Relaxed structures: PtSTe on PtSeTe

In the stack, the two sheets are strained by up to about 3% to share a cell.

The stack (Pt14S7Se7Te14), relaxed in r2SCAN+rVV10:
42
Lattice="10.0392 0 0 5.0196 8.6942 0 0 0 23.2714" pbc="T T F"
Se 4.302 0.828 6.979
Se 10.754 2.069 6.979
Se 7.17 3.313 6.979
Se 3.586 4.553 6.979
Se 10.04 5.797 6.979
Se 6.454 7.039 6.98
Se 12.909 8.279 6.98
Pt 0 0 8.312
Pt 6.455 1.241 8.306
Pt 2.866 2.484 8.307
Pt 9.322 3.728 8.307
Pt 5.737 4.969 8.309
Pt 12.191 6.209 8.308
Pt 8.606 7.452 8.309
Te 8.607 1.663 9.749
Te 5.016 2.896 9.74
Te 10.762 7.863 9.749
Te 2.154 0.411 9.752
Te 11.47 4.14 9.755
Te 7.888 5.384 9.753
Te 4.299 6.623 9.754
Te 8.195 0.579 13.643
Te 1.744 1.832 13.639
Te 8.92 4.307 13.638
Te 12.499 5.553 13.637
Te 6.05 6.793 13.637
Te 9.628 8.036 13.643
Te 5.332 3.07 13.652
Pt 0.311 0.169 15.056
Pt 3.894 1.412 15.06
Pt 7.482 2.654 15.061
Pt 11.067 3.896 15.059
Pt 4.612 5.141 15.059
Pt 8.198 6.379 15.058
Pt 11.782 7.622 15.059
S 6.046 0.998 16.252
S 9.635 2.239 16.251
S 3.18 3.484 16.252
S 6.762 4.723 16.252
S 10.348 5.965 16.252
S 13.934 7.21 16.252
S 7.48 8.449 16.252
